Relaxed structures: F-43m SiC(100) on Pm-3m Ca3SnO(100)

10 cells of SiC(100) on 4 of Ca3SnO(100), with [012] along [001]; the film is strained by −1.1% and −1.1% in the plane and +0.9% along its normal. The learned potential PET-MAD placed the film on the substrate, for up to three pairs of terminations. DFT then relaxed up to 6 Å on each side of the interface, with the rest of the substrate held and the rest of the film rigid, and the same atoms of each slab alone.

The interface (90 C, 60 Ca, 20 O, 90 Si and 20 Sn atoms), relaxed in r2SCAN+rVV10:
280
Lattice="0 9.6175 0 -9.6175 0 0 0 0 60.48" pbc="T T F"
O -2.347 2.407 7.774
Ca -0.239 2.405 7.824
Ca -2.869 4.805 7.788
O -2.347 7.216 7.774
Ca -0.239 7.213 7.824
Ca -2.869 9.614 7.788
Sn -0.009 0.001 9.902
Sn -0.009 4.81 9.902
Ca -6.953 2.404 10.006
Ca -6.953 7.213 10.006
Ca -2.686 2.403 10.059
Ca -2.686 7.212 10.059
Sn -4.825 0 10.237
Sn -4.825 4.809 10.237
Ca -0.005 2.406 12.339
Ca -0.005 7.215 12.339
Ca -7.229 0.001 12.426
O -7.233 2.403 12.414
Ca -7.229 4.81 12.426
O -7.233 7.212 12.414
Ca -2.39 0.001 12.465
O -2.388 2.403 12.491
Ca -2.39 4.809 12.465
O -2.388 7.212 12.491
Ca -4.811 2.406 12.553
Ca -4.811 7.214 12.553
Sn -4.809 0 14.851
Sn 0 0 14.851
Ca -7.213 2.404 14.851
Ca -2.404 2.404 14.851
Sn -4.809 4.809 14.851
Sn 0 4.809 14.851
Ca -7.213 7.213 14.851
Ca -2.404 7.213 14.851
Ca -7.213 0 17.255
Ca -2.404 0 17.255
O -7.213 2.404 17.255
Ca -4.809 2.404 17.255
O -2.404 2.404 17.255
Ca 0 2.404 17.255
Ca -7.213 4.809 17.255
Ca -2.404 4.809 17.255
O -7.213 7.213 17.255
Ca -4.809 7.213 17.255
O -2.404 7.213 17.255
Ca 0 7.213 17.255
Sn -4.809 0 19.66
Sn 0 0 19.66
Ca -7.213 2.404 19.66
Ca -2.404 2.404 19.66
Sn -4.809 4.809 19.66
Sn 0 4.809 19.66
Ca -7.213 7.213 19.66
Ca -2.404 7.213 19.66
Ca -7.213 0 22.064
Ca -2.404 0 22.064
O -7.213 2.404 22.064
Ca -4.809 2.404 22.064
O -2.404 2.404 22.064
Ca 0 2.404 22.064
Ca -7.213 4.809 22.064
Ca -2.404 4.809 22.064
O -7.213 7.213 22.064
Ca -4.809 7.213 22.064
O -2.404 7.213 22.064
Ca 0 7.213 22.064
Sn -4.809 0 24.468
Sn 0 0 24.468
Ca -7.213 2.404 24.468
Ca -2.404 2.404 24.468
Sn -4.809 4.809 24.468
Sn 0 4.809 24.468
Ca -7.213 7.213 24.468
Ca -2.404 7.213 24.468
O -7.179 2.379 26.832
O -2.44 2.372 26.797
Ca -0.003 2.374 26.789
Ca -7.127 4.759 26.832
O -7.14 7.223 26.832
Ca -9.575 7.288 26.758
Ca -2.378 0.051 26.864
Ca -2.505 4.758 26.88
Ca -4.802 7.192 26.895
O -2.452 7.279 26.854
Ca -7.187 0.022 26.967
Ca -4.803 2.387 27.083
Sn -0.041 4.896 28.672
Sn -9.568 9.607 29.04
Ca -2.202 7.288 29.236
Sn -4.786 4.728 29.313
Ca -7.218 6.987 29.329
Ca -7.725 2.621 29.611
Ca -2.01 2.437 29.69
Sn -4.859 9.596 29.868
O -9.15 3.127 31.363
O -7.523 6.891 31.502
Ca -0.258 5.265 31.827
Ca -5.024 2.72 31.938
Ca -8.276 8.947 31.95
Ca -3.601 5.861 32.144
Si -1.534 8.175 32.081
Si -2.095 0.936 32.315
Si -4.955 9.397 32.534
Si -8.863 2.363 32.744
Si -6.969 6.091 32.789
C -3.564 0.599 33.517
C -0.656 1.516 33.519
C -7.281 2.516 33.53
C -5.422 6.371 33.613
C -6.434 9.205 33.57
C -3.765 3.772 33.69
C -2.221 4.303 33.678
C -8.334 5.357 33.654
C -0.408 8.04 33.716
C -1.971 7.534 33.816
Si -6.865 1.06 34.623
Si -0.247 0.099 34.72
Si -3.922 2.116 34.69
Si -1.208 3.047 34.673
Si -7.792 3.951 34.683
Si -4.865 4.956 34.721
Si -8.914 6.772 34.702
Si -5.946 7.817 34.683
Si -3.014 8.818 34.747
Si -2.075 5.861 34.775
C -8.337 0.565 35.74
C -5.424 1.591 35.744
C -9.296 3.475 35.75
C -6.353 4.425 35.782
C -7.418 7.339 35.767
C -4.483 8.292 35.788
C -2.528 2.483 35.86
C -3.525 5.498 35.886
C -0.637 6.301 35.881
C -1.627 9.313 35.89
Si -4.959 0.142 36.873
Si -8.818 2.025 36.862
Si -5.91 2.998 36.888
Si -3.034 3.984 36.91
Si -0.137 4.882 36.929
Si -6.888 5.887 36.871
Si -4.013 6.892 36.944
Si -1.123 7.806 36.925
Si -7.856 8.771 36.883
Si -2.076 1.097 36.978
C -3.537 0.601 38.018
C -0.614 1.569 38.019
C -7.37 2.519 37.977
C -4.477 3.486 38
C -1.593 4.438 38.014
C -8.314 5.399 38
C -5.462 6.38 38.003
C -2.559 7.345 38.024
C -9.29 8.296 38.001
C -6.405 9.263 37.98
Si -0.153 0.121 39.1
Si -6.886 1.083 39.1
Si -4 2.044 39.1
Si -1.115 3.006 39.1
Si -7.847 3.968 39.1
Si -4.962 4.93 39.1
Si -2.077 5.891 39.1
Si -8.809 6.853 39.1
Si -5.924 7.815 39.1
Si -3.039 8.777 39.1
C -8.328 0.602 40.197
C -5.443 1.563 40.197
C -2.558 2.525 40.197
C -9.29 3.487 40.197
C -6.405 4.449 40.197
C -3.519 5.41 40.197
C -0.634 6.372 40.197
C -7.367 7.334 40.197
C -4.481 8.296 40.197
C -1.596 9.258 40.197
Si -4.962 0.121 41.294
Si -2.077 1.083 41.294
Si -8.809 2.044 41.294
Si -5.924 3.006 41.294
Si -3.039 3.968 41.294
Si -0.153 4.93 41.294
Si -6.886 5.891 41.294
Si -4 6.853 41.294
Si -1.115 7.815 41.294
Si -7.847 8.777 41.294
C -3.519 0.602 42.391
C -0.634 1.563 42.391
C -7.367 2.525 42.391
C -4.481 3.487 42.391
C -1.596 4.449 42.391
C -8.328 5.41 42.391
C -5.443 6.372 42.391
C -2.558 7.334 42.391
C -9.29 8.296 42.391
C -6.405 9.258 42.391
Si -0.153 0.121 43.487
Si -6.886 1.083 43.487
Si -4 2.044 43.487
Si -1.115 3.006 43.487
Si -7.847 3.968 43.487
Si -4.962 4.93 43.487
Si -2.077 5.891 43.487
Si -8.809 6.853 43.487
Si -5.924 7.815 43.487
Si -3.039 8.777 43.487
C -8.328 0.602 44.584
C -5.443 1.563 44.584
C -2.558 2.525 44.584
C -9.29 3.487 44.584
C -6.405 4.449 44.584
C -3.519 5.41 44.584
C -0.634 6.372 44.584
C -7.367 7.334 44.584
C -4.481 8.296 44.584
C -1.596 9.258 44.584
Si -4.962 0.121 45.681
Si -2.077 1.083 45.681
Si -8.809 2.044 45.681
Si -5.924 3.006 45.681
Si -3.039 3.968 45.681
Si -0.153 4.93 45.681
Si -6.886 5.891 45.681
Si -4 6.853 45.681
Si -1.115 7.815 45.681
Si -7.847 8.777 45.681
C -3.524 0.616 46.775
C -0.629 1.548 46.775
C -7.371 2.539 46.775
C -4.476 3.471 46.775
C -1.601 4.463 46.775
C -8.323 5.395 46.775
C -5.448 6.386 46.775
C -2.553 7.318 46.775
C -9.295 8.31 46.775
C -6.4 9.242 46.775
Si -6.886 1.081 47.833
Si -1.116 3.004 47.833
Si -4.963 4.928 47.833
Si -8.81 6.851 47.833
Si -3.039 8.775 47.833
Si -0.154 0.119 47.905
Si -4.001 2.043 47.905
Si -7.848 3.966 47.905
Si -2.077 5.89 47.905
Si -5.924 7.814 47.905
C -8.254 0.623 48.971
C -5.518 1.535 48.972
C -2.484 2.546 48.971
C -9.365 3.458 48.972
C -6.331 4.47 48.971
C -3.595 5.382 48.972
C -0.56 6.393 48.971
C -7.442 7.305 48.972
C -4.407 8.317 48.971
C -1.671 9.229 48.972
Si -4.961 0.117 50.087
Si -2.078 1.079 50.085
Si -8.808 2.041 50.087
Si -5.925 3.003 50.085
Si -3.038 3.964 50.087
Si -0.154 4.926 50.085
Si -6.885 5.888 50.087
Si -4.001 6.85 50.085
Si -1.114 7.811 50.087
Si -7.848 8.774 50.085
C -0.428 0.933 51.036
C -3.728 1.225 51.034
C -4.275 2.857 51.036
C -7.575 3.149 51.034
C -8.122 4.78 51.036
C -1.804 5.072 51.034
C -2.351 6.704 51.036
C -5.651 6.996 51.034
C -6.198 8.627 51.036
C -9.498 8.919 51.034
Si -0.157 0.12 52.683
Si -4.004 2.044 52.683
Si -7.851 3.967 52.683
Si -2.08 5.891 52.683
Si -5.928 7.814 52.683

The strained slab of F-43m SiC(100) alone (90 C and 90 Si atoms), relaxed in r2SCAN+rVV10:
180
Lattice="0 9.6175 0 -9.6175 0 0 0 0 34.56" pbc="T T F"
Si -1.082 7.867 6.924
Si -6.907 5.953 6.995
Si -5.135 0.48 7.469
Si -1.882 0.5 7.553
Si -8.501 1.472 7.683
C -3.494 0.587 8.498
C -0.608 1.478 8.51
C -7.377 2.502 8.573
C -6.354 9.332 8.564
C -7.665 5.648 8.669
C -6.096 6.168 8.665
C -1.878 7.582 8.692
C -0.335 8.063 8.713
C -3.68 3.776 8.834
C -2.362 4.198 8.813
Si -3.877 2.062 9.638
Si -1.147 2.944 9.601
Si -7.734 3.997 9.582
Si -4.946 4.985 9.616
Si -2.088 5.923 9.602
Si -8.811 6.841 9.62
Si -6.035 7.813 9.59
Si -0.194 0.035 9.723
Si -6.845 1.104 9.658
Si -2.985 8.78 9.675
C -9.272 3.509 10.635
C -8.319 0.582 10.745
C -5.379 1.601 10.72
C -0.607 6.27 10.736
C -4.499 8.277 10.667
C -2.497 2.469 10.835
C -6.337 4.401 10.761
C -3.539 5.533 10.771
C -7.414 7.393 10.775
C -1.619 9.294 10.858
Si -4.942 0.129 11.81
Si -8.8 2.056 11.805
Si -3.023 3.999 11.834
Si -0.13 4.891 11.837
Si -6.877 5.894 11.822
Si -1.101 7.778 11.845
Si -2.059 1.08 11.943
Si -5.885 3.004 11.86
Si -4.015 6.898 11.869
Si -7.846 8.791 11.878
C -7.355 2.525 12.928
C -1.579 4.448 12.944
C -8.311 5.4 12.936
C -5.449 6.385 12.948
C -6.381 9.271 12.937
C -3.528 0.593 12.965
C -0.594 1.581 12.964
C -4.452 3.496 12.951
C -2.55 7.342 12.951
C -9.289 8.292 12.954
Si -0.14 0.125 14.044
Si -6.872 1.086 14.044
Si -3.987 2.048 14.044
Si -1.102 3.01 14.044
Si -7.834 3.972 14.044
Si -4.949 4.933 14.044
Si -2.064 5.895 14.044
Si -8.796 6.857 14.044
Si -5.911 7.819 14.044
Si -3.025 8.78 14.044
C -8.315 0.605 15.141
C -5.43 1.567 15.141
C -2.544 2.529 15.141
C -9.277 3.491 15.141
C -6.391 4.452 15.141
C -3.506 5.414 15.141
C -0.621 6.376 15.141
C -7.353 7.338 15.141
C -4.468 8.299 15.141
C -1.583 9.261 15.141
Si -4.949 0.125 16.238
Si -2.064 1.086 16.238
Si -8.796 2.048 16.238
Si -5.911 3.01 16.238
Si -3.025 3.972 16.238
Si -0.14 4.933 16.238
Si -6.872 5.895 16.238
Si -3.987 6.857 16.238
Si -1.102 7.819 16.238
Si -7.834 8.78 16.238
C -3.506 0.605 17.335
C -0.621 1.567 17.335
C -7.353 2.529 17.335
C -4.468 3.491 17.335
C -1.583 4.452 17.335
C -8.315 5.414 17.335
C -5.43 6.376 17.335
C -2.544 7.338 17.335
C -9.277 8.299 17.335
C -6.391 9.261 17.335
Si -0.14 0.125 18.431
Si -6.872 1.086 18.431
Si -3.987 2.048 18.431
Si -1.102 3.01 18.431
Si -7.834 3.972 18.431
Si -4.949 4.933 18.431
Si -2.064 5.895 18.431
Si -8.796 6.857 18.431
Si -5.911 7.819 18.431
Si -3.025 8.78 18.431
C -8.315 0.605 19.528
C -5.43 1.567 19.528
C -2.544 2.529 19.528
C -9.277 3.491 19.528
C -6.391 4.452 19.528
C -3.506 5.414 19.528
C -0.621 6.376 19.528
C -7.353 7.338 19.528
C -4.468 8.299 19.528
C -1.583 9.261 19.528
Si -4.949 0.125 20.625
Si -2.064 1.086 20.625
Si -8.796 2.048 20.625
Si -5.911 3.01 20.625
Si -3.025 3.972 20.625
Si -0.14 4.933 20.625
Si -6.872 5.895 20.625
Si -3.987 6.857 20.625
Si -1.102 7.819 20.625
Si -7.834 8.78 20.625
C -3.511 0.62 21.719
C -0.616 1.552 21.719
C -7.358 2.543 21.719
C -4.463 3.475 21.719
C -1.587 4.467 21.719
C -8.31 5.399 21.719
C -5.434 6.39 21.719
C -2.539 7.322 21.719
C -9.281 8.314 21.719
C -6.386 9.246 21.719
Si -0.141 0.123 22.849
Si -6.873 1.085 22.777
Si -3.987 2.047 22.849
Si -1.103 3.008 22.777
Si -7.834 3.97 22.849
Si -4.949 4.932 22.777
Si -2.064 5.894 22.849
Si -8.796 6.855 22.777
Si -5.911 7.817 22.849
Si -3.026 8.779 22.777
C -8.241 0.627 23.916
C -5.505 1.538 23.916
C -2.471 2.55 23.916
C -9.352 3.462 23.916
C -6.318 4.474 23.916
C -3.582 5.386 23.916
C -0.547 6.397 23.916
C -7.429 7.309 23.916
C -4.394 8.321 23.916
C -1.658 9.232 23.916
Si -4.948 0.121 25.031
Si -2.065 1.083 25.029
Si -8.795 2.044 25.031
Si -5.912 3.007 25.029
Si -3.024 3.968 25.031
Si -0.141 4.93 25.029
Si -6.871 5.891 25.031
Si -3.988 6.854 25.029
Si -1.101 7.815 25.031
Si -7.835 8.777 25.029
C -0.414 0.937 25.98
C -3.715 1.229 25.978
C -4.261 2.86 25.98
C -7.561 3.153 25.978
C -8.108 4.784 25.98
C -1.791 5.076 25.978
C -2.338 6.707 25.98
C -5.638 7 25.978
C -6.185 8.631 25.98
C -9.485 8.923 25.978
Si -0.144 0.124 27.627
Si -3.991 2.047 27.627
Si -7.838 3.971 27.627
Si -2.067 5.894 27.627
Si -5.914 7.818 27.627

The interface (90 C, 60 Ca, 20 O, 90 Si and 20 Sn atoms), relaxed in r2SCAN+rVV10:
280
Lattice="0 9.6175 0 -9.6175 0 0 0 0 60.48" pbc="T T F"
O -2.347 2.407 7.417
Ca -2.869 4.805 7.431
O -2.347 7.216 7.417
Ca -2.869 9.614 7.431
Ca -0.239 2.405 7.467
Ca -0.239 7.213 7.467
Sn -0.009 0.001 9.545
Sn -0.009 4.81 9.545
Ca -6.953 2.404 9.649
Ca -6.953 7.213 9.649
Ca -2.686 2.403 9.702
Ca -2.686 7.212 9.702
Sn -4.825 0 9.88
Sn -4.825 4.809 9.88
Ca -0.005 2.406 11.982
Ca -0.005 7.215 11.982
Ca -7.229 0.001 12.068
Ca -2.39 0.001 12.108
O -7.233 2.403 12.056
O -2.388 2.403 12.134
Ca -7.229 4.81 12.068
Ca -2.39 4.809 12.108
O -7.233 7.212 12.056
O -2.388 7.212 12.134
Ca -4.811 2.406 12.196
Ca -4.811 7.214 12.196
Sn -4.809 0 14.494
Sn 0 0 14.494
Ca -7.213 2.404 14.494
Ca -2.404 2.404 14.494
Sn -4.809 4.809 14.494
Sn 0 4.809 14.494
Ca -7.213 7.213 14.494
Ca -2.404 7.213 14.494
Ca -7.213 0 16.898
Ca -2.404 0 16.898
O -7.213 2.404 16.898
Ca -4.809 2.404 16.898
O -2.404 2.404 16.898
Ca 0 2.404 16.898
Ca -7.213 4.809 16.898
Ca -2.404 4.809 16.898
O -7.213 7.213 16.898
Ca -4.809 7.213 16.898
O -2.404 7.213 16.898
Ca 0 7.213 16.898
Sn -4.809 0 19.302
Sn 0 0 19.302
Ca -7.213 2.404 19.302
Ca -2.404 2.404 19.302
Sn -4.809 4.809 19.302
Sn 0 4.809 19.302
Ca -7.213 7.213 19.302
Ca -2.404 7.213 19.302
Ca -7.213 0 21.707
Ca -2.404 0 21.707
O -7.213 2.404 21.707
Ca -4.809 2.404 21.707
O -2.404 2.404 21.707
Ca 0 2.404 21.707
Ca -7.213 4.809 21.707
Ca -2.404 4.809 21.707
O -7.213 7.213 21.707
Ca -4.809 7.213 21.707
O -2.404 7.213 21.707
Ca 0 7.213 21.707
Sn -4.809 0 24.111
Sn 0 0 24.111
Ca -7.213 2.404 24.111
Ca -2.404 2.404 24.111
Sn -4.809 4.809 24.111
Sn 0 4.809 24.111
Ca -7.213 7.213 24.111
Ca -2.404 7.213 24.111
O -7.207 2.402 26.374
Ca -2.423 0.031 26.537
Ca -9.573 2.385 26.532
O -2.416 2.427 26.521
Ca -2.396 4.811 26.476
O -7.216 7.24 26.459
O -2.412 7.213 26.53
Ca 0 7.231 26.475
Ca -4.816 7.258 26.525
Ca -7.212 0.06 26.553
Ca -4.854 2.413 26.613
Ca -7.205 4.76 26.562
Sn -9.599 4.764 28.738
Sn -0.131 0.025 28.79
Sn -4.771 4.88 28.798
Sn -4.777 0.035 28.926
Ca -7.307 7.257 28.908
Ca -2.306 2.564 28.97
Ca -2.302 7.201 29.02
Ca -7.411 2.028 29.809
O -7.462 7.165 31.016
Ca -8.517 5.368 31.732
Ca -5.376 6.88 31.658
Ca -8.917 8.599 31.693
Ca -3.301 0.72 31.799
O -7.897 1.245 32.028
C -8.231 1.147 33.236
C -2.869 2.875 33.21
C -6.487 5.207 33.206
C -0.409 6.896 33.175
C -4.41 8.689 33.161
Si -3.045 4.417 34.229
Si -2.061 1.66 34.329
Si -8.869 2.779 34.278
Si -3.964 7.34 34.344
Si -1.041 8.221 34.297
Si -4.791 0.24 34.434
Si -6.032 3.988 34.383
Si -0.176 5.54 34.379
Si -6.92 6.531 34.399
Si -7.754 9.064 34.391
C -6.356 0.167 35.43
C -0.596 2.095 35.42
C -7.336 3.083 35.371
C -4.489 4.029 35.404
C -1.61 4.94 35.405
C -2.504 7.827 35.441
C -3.48 1.07 35.452
C -8.34 5.958 35.508
C -5.423 6.915 35.502
C -9.268 8.819 35.463
Si -0.111 0.655 36.512
Si -6.85 1.635 36.485
Si -3.997 2.56 36.487
Si -1.112 3.523 36.516
Si -7.837 4.519 36.55
Si -2.054 6.387 36.524
Si -4.944 5.47 36.553
Si -8.817 7.388 36.578
Si -5.882 8.331 36.586
Si -2.976 9.259 36.555
C -1.547 0.167 37.638
C -8.284 1.14 37.606
C -5.421 2.087 37.614
C -2.554 3.042 37.609
C -9.278 4.002 37.628
C -6.386 4.97 37.644
C -3.494 5.927 37.64
C -0.631 6.886 37.653
C -7.35 7.868 37.654
C -4.437 8.818 37.657
Si -4.935 0.649 38.726
Si -2.057 1.609 38.719
Si -8.784 2.565 38.721
Si -5.9 3.527 38.725
Si -3.016 4.483 38.724
Si -0.133 5.449 38.731
Si -6.864 6.418 38.736
Si -3.972 7.369 38.738
Si -1.093 8.336 38.734
Si -7.825 9.317 38.728
C -6.381 0.163 39.826
C -3.496 1.124 39.826
C -0.611 2.086 39.826
C -7.343 3.048 39.826
C -4.457 4.01 39.826
C -1.572 4.971 39.826
C -8.305 5.933 39.826
C -5.419 6.895 39.826
C -2.534 7.857 39.826
C -9.266 8.818 39.826
Si -0.13 0.643 40.923
Si -6.862 1.605 40.923
Si -3.977 2.567 40.923
Si -1.091 3.529 40.923
Si -7.824 4.49 40.923
Si -4.938 5.452 40.923
Si -2.053 6.414 40.923
Si -8.785 7.376 40.923
Si -5.9 8.338 40.923
Si -3.015 9.299 40.923
C -1.572 0.163 42.02
C -8.305 1.124 42.02
C -5.419 2.086 42.02
C -2.534 3.048 42.02
C -9.266 4.01 42.02
C -6.381 4.971 42.02
C -3.496 5.933 42.02
C -0.611 6.895 42.02
C -7.343 7.857 42.02
C -4.457 8.818 42.02
Si -4.938 0.643 43.117
Si -2.053 1.605 43.117
Si -8.785 2.567 43.117
Si -5.9 3.529 43.117
Si -3.015 4.49 43.117
Si -0.13 5.452 43.117
Si -6.862 6.414 43.117
Si -3.977 7.376 43.117
Si -1.091 8.338 43.117
Si -7.824 9.299 43.117
C -6.381 0.163 44.214
C -3.496 1.124 44.214
C -0.611 2.086 44.214
C -7.343 3.048 44.214
C -4.457 4.01 44.214
C -1.572 4.971 44.214
C -8.305 5.933 44.214
C -5.419 6.895 44.214
C -2.534 7.857 44.214
C -9.266 8.818 44.214
Si -0.13 0.643 45.31
Si -6.862 1.605 45.31
Si -3.977 2.567 45.31
Si -1.091 3.529 45.31
Si -7.824 4.49 45.31
Si -4.938 5.452 45.31
Si -2.053 6.414 45.31
Si -8.785 7.376 45.31
Si -5.9 8.338 45.31
Si -3.015 9.299 45.31
C -1.572 0.163 46.407
C -8.305 1.124 46.407
C -5.419 2.086 46.407
C -2.534 3.048 46.407
C -9.266 4.01 46.407
C -6.381 4.971 46.407
C -3.496 5.933 46.407
C -0.611 6.895 46.407
C -7.343 7.857 46.407
C -4.457 8.818 46.407
Si -4.937 0.644 47.496
Si -2.053 1.605 47.496
Si -8.784 2.568 47.496
Si -5.9 3.529 47.496
Si -3.014 4.491 47.496
Si -0.13 5.452 47.496
Si -6.861 6.415 47.496
Si -3.977 7.376 47.496
Si -1.09 8.338 47.496
Si -7.824 9.299 47.496
C -6.38 0.162 48.595
C -3.496 1.125 48.598
C -0.61 2.085 48.595
C -7.343 3.048 48.598
C -4.457 4.008 48.595
C -1.572 4.972 48.598
C -8.304 5.932 48.595
C -5.419 6.895 48.598
C -2.533 7.856 48.595
C -9.266 8.819 48.598
Si -0.133 0.651 49.686
Si -6.859 1.596 49.682
Si -3.98 2.575 49.686
Si -1.088 3.52 49.682
Si -7.827 4.498 49.686
Si -4.935 5.443 49.682
Si -2.057 6.422 49.686
Si -8.782 7.367 49.682
Si -5.904 8.345 49.686
Si -3.012 9.29 49.682
C -1.576 0.16 50.792
C -8.303 1.123 50.791
C -5.423 2.083 50.792
C -2.532 3.047 50.791
C -9.27 4.007 50.792
C -6.379 4.97 50.791
C -3.499 5.93 50.792
C -0.609 6.894 50.791
C -7.346 7.854 50.792
C -4.456 8.817 50.791
Si -4.699 0.72 51.852
Si -2.28 1.526 51.862
Si -8.546 2.643 51.852
Si -6.127 3.45 51.862
Si -2.776 4.567 51.852
Si -0.357 5.373 51.862
Si -6.623 6.49 51.852
Si -4.204 7.297 51.862
Si -0.852 8.414 51.852
Si -8.051 9.22 51.862
C -3.507 1.159 53.017
C -7.354 3.083 53.017
C -1.584 5.006 53.017
C -5.431 6.93 53.017
C -9.278 8.853 53.017

The strained slab of F-43m SiC(100) alone (90 C and 90 Si atoms), relaxed in r2SCAN+rVV10:
180
Lattice="0 9.6175 0 -9.6175 0 0 0 0 33.6" pbc="T T F"
C -4.492 9.022 6.901
C -7.888 1.303 7.077
C -1.999 3.201 7.093
C -6.972 5.227 7.1
C -1.092 7.125 7.08
Si -2.01 1.605 7.972
Si -8.727 2.525 8.046
Si -6.093 3.982 8.005
Si -2.874 4.44 8.007
Si -0.244 5.903 8.044
Si -6.959 6.827 7.972
Si -1.183 8.688 8.006
Si -7.785 9.362 8.006
Si -4.91 0.588 8.081
Si -4.059 7.843 8.08
C -4.484 4.214 8.995
C -3.528 1.327 9.099
C -0.601 2.249 9.125
C -7.389 3.257 9.13
C -1.582 5.171 9.129
C -8.369 6.179 9.123
C -5.44 7.102 9.098
C -9.293 9.023 9.126
C -6.392 0.357 9.165
C -2.577 8.073 9.164
Si -0.122 0.823 10.227
Si -6.882 1.804 10.214
Si -4.005 2.771 10.16
Si -1.094 3.705 10.194
Si -7.875 4.724 10.194
Si -4.964 5.658 10.16
Si -2.087 6.625 10.214
Si -8.847 7.606 10.227
Si -5.915 8.528 10.242
Si -3.054 9.518 10.242
C -1.593 0.374 11.315
C -8.317 1.33 11.326
C -5.435 2.302 11.293
C -2.564 3.252 11.279
C -9.293 4.215 11.31
C -6.405 5.176 11.278
C -3.534 6.127 11.293
C -0.652 7.099 11.326
C -7.376 8.054 11.315
C -4.484 9.023 11.338
Si -4.966 0.857 12.406
Si -2.082 1.817 12.398
Si -8.809 2.772 12.405
Si -5.927 3.739 12.391
Si -3.042 4.69 12.391
Si -0.16 5.657 12.405
Si -6.887 6.612 12.397
Si -4.003 7.572 12.406
Si -1.123 8.544 12.409
Si -7.846 9.502 12.409
C -6.408 0.367 13.5
C -3.523 1.329 13.5
C -0.637 2.291 13.5
C -7.37 3.253 13.5
C -4.484 4.214 13.5
C -1.599 5.176 13.5
C -8.332 6.138 13.5
C -5.446 7.1 13.5
C -2.561 8.061 13.5
C -9.293 9.023 13.5
Si -0.157 0.848 14.597
Si -6.889 1.81 14.597
Si -4.004 2.772 14.597
Si -1.118 3.733 14.597
Si -7.851 4.695 14.597
Si -4.965 5.657 14.597
Si -2.08 6.619 14.597
Si -8.812 7.58 14.597
Si -5.927 8.542 14.597
Si -3.042 9.504 14.597
C -1.599 0.367 15.694
C -8.332 1.329 15.694
C -5.446 2.291 15.694
C -2.561 3.253 15.694
C -9.293 4.214 15.694
C -6.408 5.176 15.694
C -3.523 6.138 15.694
C -0.637 7.1 15.694
C -7.37 8.061 15.694
C -4.484 9.023 15.694
Si -4.965 0.848 16.79
Si -2.08 1.81 16.79
Si -8.812 2.772 16.79
Si -5.927 3.733 16.79
Si -3.042 4.695 16.79
Si -0.157 5.657 16.79
Si -6.889 6.619 16.79
Si -4.004 7.58 16.79
Si -1.118 8.542 16.79
Si -7.851 9.504 16.79
C -6.408 0.367 17.887
C -3.523 1.329 17.887
C -0.637 2.291 17.887
C -7.37 3.253 17.887
C -4.484 4.214 17.887
C -1.599 5.176 17.887
C -8.332 6.138 17.887
C -5.446 7.1 17.887
C -2.561 8.061 17.887
C -9.293 9.023 17.887
Si -0.157 0.848 18.984
Si -6.889 1.81 18.984
Si -4.004 2.772 18.984
Si -1.118 3.733 18.984
Si -7.851 4.695 18.984
Si -4.965 5.657 18.984
Si -2.08 6.619 18.984
Si -8.812 7.58 18.984
Si -5.927 8.542 18.984
Si -3.042 9.504 18.984
C -1.599 0.367 20.081
C -8.332 1.329 20.081
C -5.446 2.291 20.081
C -2.561 3.253 20.081
C -9.293 4.214 20.081
C -6.408 5.176 20.081
C -3.523 6.138 20.081
C -0.637 7.1 20.081
C -7.37 8.061 20.081
C -4.484 9.023 20.081
Si -4.964 0.849 21.169
Si -2.08 1.81 21.17
Si -8.811 2.772 21.169
Si -5.927 3.733 21.17
Si -3.041 4.696 21.169
Si -0.157 5.657 21.17
Si -6.888 6.619 21.169
Si -4.004 7.58 21.17
Si -1.117 8.543 21.169
Si -7.851 9.504 21.17
C -6.407 0.366 22.269
C -3.523 1.329 22.271
C -0.637 2.29 22.269
C -7.37 3.253 22.271
C -4.484 4.213 22.269
C -1.599 5.176 22.271
C -8.331 6.137 22.269
C -5.446 7.1 22.271
C -2.56 8.06 22.269
C -9.293 9.024 22.271
Si -0.16 0.856 23.359
Si -6.886 1.801 23.356
Si -4.007 2.78 23.359
Si -1.115 3.724 23.356
Si -7.854 4.703 23.359
Si -4.962 5.648 23.356
Si -2.084 6.627 23.359
Si -8.809 7.571 23.356
Si -5.931 8.55 23.359
Si -3.039 9.495 23.356
C -1.603 0.364 24.465
C -8.33 1.328 24.465
C -5.45 2.288 24.465
C -2.559 3.251 24.465
C -9.297 4.211 24.465
C -6.406 5.175 24.465
C -3.526 6.135 24.465
C -0.636 7.098 24.465
C -7.373 8.058 24.465
C -4.483 9.022 24.465
Si -4.726 0.925 25.526
Si -2.307 1.731 25.535
Si -8.573 2.848 25.526
Si -6.154 3.654 25.535
Si -2.803 4.772 25.526
Si -0.384 5.578 25.535
Si -6.65 6.695 25.526
Si -4.231 7.501 25.535
Si -0.879 8.619 25.526
Si -8.078 9.425 25.535
C -3.534 1.364 26.691
C -7.381 3.287 26.691
C -1.611 5.211 26.691
C -5.458 7.134 26.691
C -9.305 9.058 26.691
